Relaxed structures: C2/c Bi2Ti4O11(201) on F-43m GaSb(110)

2 cells of Bi2Ti4O11(201) on 5 of GaSb(110), with [010] along [1-1-2]; the film is strained by +4.5% and −2.1% in the plane and −0.4% along its normal. The learned potential PET-MAD placed the film on the substrate, for up to three pairs of terminations. DFT then relaxed up to 6 Å on each side of the interface, with the rest of the substrate held and the rest of the film rigid, and the same atoms of each slab alone.

The strained slab of C2/c Bi2Ti4O11(201) alone (24 Bi, 132 O and 48 Ti atoms), relaxed in r2SCAN+rVV10:
204
Lattice="4.3202 6.1097 0 -12.9606 12.2194 0 0 0 32" pbc="T T F"
O -6.615 8.213 6.638
O -4.488 11.187 6.649
O -3.78 6.25 6.958
O -1.627 9.331 6.958
O -2.709 2.683 7.147
O -0.544 5.753 7.156
Bi -5.795 5.77 7.445
Bi -3.657 8.854 7.429
O 0.183 2.953 7.487
O 2.347 6.003 7.485
Ti -1.309 1.746 7.737
Ti 0.854 4.802 7.74
O -12.505 12.67 7.684
O -10.345 15.725 7.687
O -9.026 9.975 7.938
O -6.868 13.023 7.938
O -9.68 12.835 8.005
O -7.517 15.887 7.997
Ti -7.269 8.702 8.113
Ti -5.113 11.749 8.121
Ti -11.162 14.01 8.093
Ti -8.997 17.063 8.092
Ti -8.239 11.714 8.309
O -4.453 13.583 8.293
Ti -6.074 14.766 8.304
Bi -2.419 5.504 8.368
Bi -0.271 8.553 8.36
O -6.614 10.533 8.359
O -5.831 7.467 8.889
O -3.659 10.521 8.889
O -4.681 4.529 9.022
O -2.51 7.585 9.022
O -1.667 1.991 9.488
O 0.498 5.047 9.49
O -11.322 14.151 9.858
O -9.157 17.207 9.857
O -8.369 11.77 10.176
O -6.197 14.815 10.168
O -7.36 8.756 10.42
O -5.164 11.837 10.407
Ti -5.769 7.515 10.797
Ti -3.61 10.573 10.8
O -4.397 8.827 10.864
O -2.231 11.878 10.868
O -4.11 6.335 10.957
O -1.951 9.389 10.961
Bi -10.575 11.256 10.959
Bi -8.407 14.305 10.958
O -3.419 3.337 11.223
O -1.258 6.391 11.226
Ti -2.736 7.653 11.194
Ti -0.577 10.706 11.197
Ti -1.958 2.258 11.258
Ti 0.202 5.313 11.261
O -0.507 3.504 11.504
O 1.654 6.559 11.505
Ti 1.068 2.323 11.606
Ti 3.229 5.377 11.605
Bi -7.122 10.553 11.594
Bi -4.946 13.616 11.607
O -0.203 0.953 11.674
O 1.958 4.009 11.674
O -10.25 13.27 12.024
O -8.089 16.326 12.025
O -9.259 10.177 12.217
O -7.099 13.231 12.217
O -6.264 7.855 12.608
O -4.104 10.91 12.608
O -2.865 7.764 13.012
O -0.705 10.819 13.012
O -2.031 2.395 13.398
O 0.129 5.45 13.398
O 1.114 2.273 13.604
O 3.275 5.328 13.604
Bi -1.96 4.891 13.98
Bi 0.2 7.945 13.98
O -11.048 11.572 14.006
Ti -10.254 13.354 14.04
O -8.888 14.627 14.006
Ti -8.094 16.409 14.04
O -8.624 12.114 14.151
O -6.464 15.168 14.151
Ti -6.415 8.005 14.406
O -7.852 9.216 14.408
Ti -9.382 10.338 14.401
Ti -4.255 11.06 14.406
O -5.691 12.27 14.408
Ti -7.222 13.393 14.401
O -4.996 9.281 14.659
O -2.835 12.336 14.659
O -4.722 6.777 14.824
Ti -3.366 8.074 14.782
O -2.562 9.832 14.824
Ti -1.205 11.128 14.782
Bi -0.619 1.649 14.876
Bi 1.541 4.704 14.876
O -3.984 3.784 15.203
O -1.824 6.838 15.203
O -0.766 3.799 15.423
O 1.394 6.854 15.423
O -10.773 13.64 15.805
O -8.613 16.695 15.805
O -9.514 10.477 16.201
O -7.354 13.532 16.201
O -6.562 8.105 16.582
O -4.402 11.16 16.582
O -3.344 8.121 16.805
O -1.184 11.176 16.805
Bi -6.714 10.262 17.135
Bi -4.554 13.317 17.135
Ti -3.967 3.83 17.229
O -2.604 5.122 17.185
Ti -1.807 6.885 17.229
O -0.444 8.177 17.185
O -2.331 2.617 17.345
O -0.171 5.671 17.345
O 0.516 2.671 17.592
Ti -0.918 3.899 17.605
O 2.676 5.726 17.592
Ti 1.242 6.954 17.605
Ti -10.912 13.785 17.609
Ti -8.752 16.84 17.609
O -11.664 12.002 17.853
O -9.504 15.057 17.853
Bi -5.366 7.025 18.027
Bi -3.206 10.08 18.027
Ti -10.041 10.766 17.969
O -9.24 12.544 18.001
Ti -7.881 13.821 17.969
O -7.08 15.599 18.001
O -8.442 9.623 18.401
O -6.282 12.678 18.401
O -5.297 9.509 18.604
O -3.137 12.564 18.604
O -2.302 7.188 18.995
O -0.142 10.243 18.995
O -1.063 4.042 19.399
O 1.097 7.097 19.399
O -11.029 13.948 19.785
O -8.869 17.003 19.785
O -10.044 10.771 19.991
O -7.884 13.825 19.991
O -7.127 10.926 20.34
O -4.967 13.981 20.34
Bi -0.231 1.315 20.409
Bi 1.929 4.37 20.409
Ti -8.402 9.581 20.401
Ti -6.242 12.635 20.401
O -6.829 8.381 20.493
O -4.669 11.435 20.493
Ti -5.376 9.624 20.741
Ti -3.216 12.679 20.741
Ti -2.433 7.295 20.815
O -3.918 8.552 20.773
Ti -0.273 10.35 20.815
O -1.758 11.607 20.773
O -3.207 5.547 21.039
O -1.047 8.602 21.039
O -2.931 3.06 21.135
O -0.771 6.115 21.135
Bi -9.649 13.005 21.075
Bi -7.489 16.06 21.075
Ti -1.565 4.368 21.202
Ti 0.595 7.423 21.202
O 0.022 3.108 21.591
O 2.182 6.163 21.591
O -11.953 12.277 21.839
O -9.793 15.332 21.839
O -8.974 9.936 22.165
O -6.814 12.991 22.165
O -5.662 9.876 22.517
O -3.502 12.931 22.517
O -2.653 7.363 22.98
O -0.493 10.417 22.98
O -1.498 4.402 23.106
O 0.662 7.457 23.106
O -0.726 1.344 23.704
O 1.434 4.399 23.704
Bi -4.9 6.386 23.68
Bi -2.74 9.44 23.68
Ti -12.064 12.364 23.705
Ti -9.904 15.418 23.705
Ti -0.07 3.179 23.889
Ti 2.09 6.234 23.889
Ti -9.136 10.085 23.925
Ti -6.975 13.14 23.925
O -10.632 11.247 24.047
O -8.472 14.302 24.047
O -11.275 14.112 24.07
O -9.115 17.167 24.07
Ti -6.03 10.126 24.258
O -7.795 11.422 24.34
Ti -3.87 13.18 24.258
O -5.635 14.477 24.34
O -7.518 8.915 24.52
O -5.358 11.97 24.52
Bi -1.508 6.074 24.574
Bi 0.652 9.129 24.574
O -4.642 9.191 24.878
O -2.482 12.246 24.878
O -3.527 5.608 25.073
O -1.367 8.663 25.073
O -0.714 3.728 25.361
O 1.446 6.782 25.361
